Relaxed structures from a DFT study of H2O adsorbed on Ni/Si-terminated NiSi(111)

They can include metastable forms and reference structures, such as a clean host or a free molecule. Learned potentials proposed many of the starting structures, and made any amorphous part.

A slab (H2Ni42OSi48), relaxed in rev-vdW-DF2 with the first 51 atoms held:
93
Lattice="12.2077 0 0 -3.6401 9.4845 0 0 0 22.5" pbc="T T F"
Si 10.925 0.632 6
Si 5.643 3.794 6
Si 0.36 6.955 6
Ni 10.224 2.833 6.214
Ni 4.942 5.995 6.214
Ni -0.341 9.156 6.214
Si 5.426 0.475 6.349
Si 0.144 3.637 6.349
Si 7.069 6.798 6.349
Si 1.746 1.488 6.425
Si 8.671 4.65 6.425
Si 3.389 7.811 6.425
Ni 3.874 2.291 6.56
Ni -1.409 5.453 6.56
Ni 5.516 8.614 6.56
Si 8.455 1.331 6.774
Si 3.172 4.492 6.774
Si -2.11 7.654 6.774
Ni 6.365 2.25 7.511
Ni 1.083 5.412 7.511
Ni 8.008 8.573 7.511
Ni -0.119 1.743 7.78
Ni 6.806 4.905 7.78
Ni 1.523 8.066 7.78
Si 9.998 2.662 8.517
Si 4.716 5.824 8.517
Si -0.567 8.985 8.517
Ni 2.372 1.702 8.731
Ni 9.297 4.863 8.731
Ni 4.015 8.025 8.731
Si 6.102 0.357 8.942
Si 4.499 2.505 8.866
Si 0.82 3.518 8.942
Si -0.783 5.667 8.866
Si 7.745 6.68 8.942
Si 6.142 8.828 8.866
Ni 8.229 1.16 9.077
Ni 2.947 4.321 9.077
Ni -2.336 7.483 9.077
Si 0.603 0.2 9.291
Si 7.528 3.361 9.291
Si 2.246 6.522 9.291
Ni 10.721 1.119 10.028
Ni 5.438 4.28 10.028
Ni 0.156 7.441 10.028
Ni 4.236 0.612 10.297
Ni -1.046 3.773 10.297
Ni 5.879 6.934 10.297
Si 2.147 1.531 11.033
Si 9.072 4.692 11.033
Si 3.789 7.854 11.033
Ni 1.442 3.714 11.232
Ni 8.365 6.875 11.227
Ni 6.704 0.569 11.28
Si 8.856 1.338 11.417
Si 5.169 2.39 11.45
Si 3.576 4.513 11.409
Si -1.706 7.653 11.423
Si -0.116 5.525 11.486
Si 6.811 8.686 11.488
Ni 0.378 0.003 11.573
Ni 7.308 3.167 11.579
Ni 2.02 6.324 11.572
Si -0.316 2.222 11.802
Si 6.609 5.388 11.793
Si 1.335 8.534 11.771
Ni 9.775 3.132 12.534
Ni 4.49 6.297 12.538
Ni -0.809 9.444 12.541
Ni 3.292 2.625 12.835
Ni -1.994 5.773 12.87
Ni 4.933 8.929 12.863
Si 1.277 3.438 13.635
Si 8.198 6.61 13.633
Si 6.564 0.242 13.693
Ni 5.739 2.496 13.682
Ni 0.453 5.668 13.709
Ni 7.348 8.833 13.719
Si 7.874 3.188 13.933
Si 2.587 6.353 13.926
Si -2.73 9.48 13.928
Si 9.514 1.239 14.03
Ni -0.484 1.849 14.003
Si 4.238 4.393 14.021
Ni 6.442 5.005 13.982
Ni 1.137 8.168 13.964
Si 4.204 0.908 14.112
Si -1.062 7.552 14.056
Si -1.078 4.058 14.236
Si 5.838 7.208 14.246
H 2.59 1.657 15.805
O 3.405 1.106 15.925
H 3.098 0.209 16.201

A slab (H2Ni42OSi48), relaxed in rev-vdW-DF2 with the first 51 atoms held:
93
Lattice="12.2077 0 0 -3.6401 9.4845 0 0 0 22.5" pbc="T T F"
Si 10.925 0.632 6
Si 5.643 3.794 6
Si 0.36 6.955 6
Ni 10.224 2.833 6.214
Ni 4.942 5.995 6.214
Ni -0.341 9.156 6.214
Si 5.426 0.475 6.349
Si 0.144 3.637 6.349
Si 7.069 6.798 6.349
Si 1.746 1.488 6.425
Si 8.671 4.65 6.425
Si 3.389 7.811 6.425
Ni 3.874 2.291 6.56
Ni -1.409 5.453 6.56
Ni 5.516 8.614 6.56
Si 8.455 1.331 6.774
Si 3.172 4.492 6.774
Si -2.11 7.654 6.774
Ni 6.365 2.25 7.511
Ni 1.083 5.412 7.511
Ni 8.008 8.573 7.511
Ni -0.119 1.743 7.78
Ni 6.806 4.905 7.78
Ni 1.523 8.066 7.78
Si 9.998 2.662 8.517
Si 4.716 5.824 8.517
Si -0.567 8.985 8.517
Ni 2.372 1.702 8.731
Ni 9.297 4.863 8.731
Ni 4.015 8.025 8.731
Si 6.102 0.357 8.942
Si 4.499 2.505 8.866
Si 0.82 3.518 8.942
Si -0.783 5.667 8.866
Si 7.745 6.68 8.942
Si 6.142 8.828 8.866
Ni 8.229 1.16 9.077
Ni 2.947 4.321 9.077
Ni -2.336 7.483 9.077
Si 0.603 0.2 9.291
Si 7.528 3.361 9.291
Si 2.246 6.522 9.291
Ni 10.721 1.119 10.028
Ni 5.438 4.28 10.028
Ni 0.156 7.441 10.028
Ni 4.236 0.612 10.297
Ni -1.046 3.773 10.297
Ni 5.879 6.934 10.297
Si 2.147 1.531 11.033
Si 9.072 4.692 11.033
Si 3.789 7.854 11.033
Ni 1.442 3.715 11.228
Ni 8.366 6.876 11.229
Ni 6.705 0.568 11.276
Si 8.857 1.337 11.415
Si 5.169 2.391 11.45
Si 3.576 4.514 11.408
Si -1.703 7.656 11.424
Si -0.116 5.524 11.489
Si 6.815 8.687 11.491
Ni 0.382 0.002 11.576
Ni 7.309 3.167 11.58
Ni 2.02 6.324 11.576
Si -0.315 2.221 11.795
Si 6.609 5.388 11.794
Si 1.332 8.533 11.764
Ni 9.776 3.133 12.531
Ni 4.491 6.296 12.542
Ni -0.818 9.448 12.563
Ni 3.289 2.629 12.837
Ni -1.995 5.772 12.87
Ni 4.934 8.928 12.861
Si 1.274 3.433 13.634
Si 8.198 6.615 13.633
Si 6.566 0.238 13.686
Ni 5.746 2.505 13.684
Ni 0.45 5.668 13.713
Ni 7.352 8.839 13.723
Si 0.914 0.025 13.945
Si 7.88 3.198 13.933
Si 2.586 6.347 13.931
Si 9.508 1.241 14.027
Ni -0.496 1.855 13.989
Si 4.234 4.393 14.025
Ni 6.441 5.007 13.985
Ni 1.138 8.159 13.954
Si 4.22 0.913 14.086
Si -1.067 7.55 14.053
Si -1.081 4.059 14.239
Si 5.839 7.213 14.25
O 3.71 1.033 16.034
H 3.83 0.126 16.4
H 4.342 1.633 16.486
